Relaxed surfaces of Nb2MoIn (P4/nmm)

Miller indices refer to the conventional cell with roughly a = 3.3 Å, c = 14.0 Å. A slab's termination, or an adsorbate's site, needn't be the most stable one. Unless it was free, the lattice is the bulk crystal's, which may come from another functional.

A (001) slab (2 In, 2 Mo and 4 Nb atoms), relaxed in r2SCAN with the first 4 atoms held:
8
Lattice="3.2473 0 0 0 3.2473 0 0 0 26.5282" pbc="T T F"
Mo 2.435 2.435 10.812
Nb 0.812 0.812 12.355
Nb 2.435 2.435 14.173
Mo 0.812 0.812 15.716
In 2.435 2.435 7.46
Nb 0.812 0.812 9.271
Nb 2.435 2.435 17.257
In 0.812 0.812 19.068

A (001) slab with H added as an adsorbate (1 H, 8 In, 8 Mo and 16 Nb atoms), relaxed in r2SCAN with the first 24 atoms held:
33
Lattice="6.4945 0 0 0 6.4945 0 0 0 26.5282" pbc="T T F"
In 2.435 2.435 6.21
In 5.683 2.435 6.21
In 2.435 5.683 6.21
In 5.683 5.683 6.21
Nb 0.812 0.812 8.021
Nb 4.059 0.812 8.021
Nb 0.812 4.059 8.021
Nb 4.059 4.059 8.021
Mo 2.435 2.435 9.562
Mo 5.683 2.435 9.562
Mo 2.435 5.683 9.562
Mo 5.683 5.683 9.562
Nb 0.812 0.812 11.105
Nb 4.059 0.812 11.105
Nb 0.812 4.059 11.105
Nb 4.059 4.059 11.105
Nb 2.435 2.435 12.923
Nb 5.683 2.435 12.923
Nb 2.435 5.683 12.923
Nb 5.683 5.683 12.923
Mo 0.812 0.812 14.466
Mo 4.059 0.812 14.466
Mo 0.812 4.059 14.466
Mo 4.059 4.059 14.466
Nb 2.395 2.395 16.017
Nb 5.723 2.395 16.017
Nb 2.395 5.723 16.017
Nb 5.723 5.723 16.017
In 4.059 0.812 17.808
In 0.812 4.059 17.808
In 4.059 4.059 17.751
In 0.812 0.812 18.17
H 0.812 0.812 19.908

A (001) slab with H added as an adsorbate (1 H, 8 In, 8 Mo and 16 Nb atoms), relaxed in r2SCAN with the first 24 atoms held:
33
Lattice="6.4945 0 0 0 6.4945 0 0 0 26.5282" pbc="T T F"
In 2.435 2.435 6.21
In 5.683 2.435 6.21
In 2.435 5.683 6.21
In 5.683 5.683 6.21
Nb 0.812 0.812 8.021
Nb 4.059 0.812 8.021
Nb 0.812 4.059 8.021
Nb 4.059 4.059 8.021
Mo 2.435 2.435 9.562
Mo 5.683 2.435 9.562
Mo 2.435 5.683 9.562
Mo 5.683 5.683 9.562
Nb 0.812 0.812 11.105
Nb 4.059 0.812 11.105
Nb 0.812 4.059 11.105
Nb 4.059 4.059 11.105
Nb 2.435 2.435 12.923
Nb 5.683 2.435 12.923
Nb 2.435 5.683 12.923
Nb 5.683 5.683 12.923
Mo 0.812 0.812 14.466
Mo 4.059 0.812 14.466
Mo 0.812 4.059 14.466
Mo 4.059 4.059 14.466
Nb 2.435 2.423 15.948
Nb 2.435 5.695 15.948
Nb 5.683 2.366 16.074
Nb 5.683 5.752 16.074
In 0.835 4.059 17.782
In 4.036 4.059 17.782
In 0.893 0.812 18.007
In 3.978 0.812 18.007
H 2.435 0.812 19.319

A (001) slab (8 In, 8 Mo and 16 Nb atoms), relaxed in r2SCAN with the first 24 atoms held:
32
Lattice="6.4945 0 0 0 6.4945 0 0 0 26.5282" pbc="T T F"
In 2.435 2.435 6.21
In 5.683 2.435 6.21
In 2.435 5.683 6.21
In 5.683 5.683 6.21
Nb 0.812 0.812 8.021
Nb 4.059 0.812 8.021
Nb 0.812 4.059 8.021
Nb 4.059 4.059 8.021
Mo 2.435 2.435 9.562
Mo 5.683 2.435 9.562
Mo 2.435 5.683 9.562
Mo 5.683 5.683 9.562
Nb 0.812 0.812 11.105
Nb 4.059 0.812 11.105
Nb 0.812 4.059 11.105
Nb 4.059 4.059 11.105
Nb 2.435 2.435 12.923
Nb 5.683 2.435 12.923
Nb 2.435 5.683 12.923
Nb 5.683 5.683 12.923
Mo 0.812 0.812 14.466
Mo 4.059 0.812 14.466
Mo 0.812 4.059 14.466
Mo 4.059 4.059 14.466
Nb 2.436 2.436 16.009
Nb 5.683 2.436 16.009
Nb 2.436 5.683 16.009
Nb 5.683 5.683 16.009
In 0.812 0.812 17.821
In 4.059 0.812 17.82
In 0.812 4.059 17.82
In 4.059 4.059 17.82
